Relaxed structures from a DFT study of a free-standing (101) film of 7 cation layers cut from monoclinic (P21/c) ZrO2; bare

They can include metastable forms, forms that only their symmetry keeps from distorting, and reference structures, such as a clean host or a free molecule. Many lattices were held, and may come from another functional. Learned potentials proposed many of the starting structures, and made any amorphous part.

A film (28 O and 14 Zr atoms), relaxed in r2SCAN+rVV10:
42
Lattice="5.2336 0 0 0 7.9328 0 0 0 25" pbc="T T F"
O 1.527 1.477 6.983
O 4.076 6.486 7.196
O 3.797 3.205 7.366
Zr 0.329 0.054 7.586
Zr 5.023 4.738 7.651
O 1.381 6.262 7.686
Zr 2.546 2.269 8.586
O 3.999 0.603 8.817
O 1.1 3.671 8.832
Zr 2.85 6.688 9.14
O 1.341 0.411 9.359
O 4.233 5.163 9.41
O 3.851 2.622 10.488
O 1.659 5.707 10.526
Zr 0.271 4.219 10.831
Zr 5.008 0.883 10.853
O 3.62 7.302 11.027
O 1.245 2.457 11.181
O 3.958 4.642 12.241
O 0.997 7.786 12.236
Zr 2.817 2.833 12.535
Zr 2.423 6.367 12.466
O 4.242 1.416 12.765
O 1.282 4.56 12.761
O 3.995 6.745 13.82
O 1.618 1.902 13.973
Zr 0.231 0.387 14.147
Zr 4.969 4.982 14.17
O 3.581 3.494 14.475
O 1.389 6.581 14.513
O 3.897 0.86 15.642
O 1.006 4.04 15.591
Zr 2.389 2.515 15.86
O 1.239 0.668 16.184
O 4.139 5.532 16.169
Zr 2.693 6.935 16.413
O 3.856 2.942 17.315
Zr 4.909 1.219 17.415
Zr 0.215 4.465 17.351
O 1.441 5.999 17.633
O 1.162 2.718 17.806
O 3.712 7.727 18.017
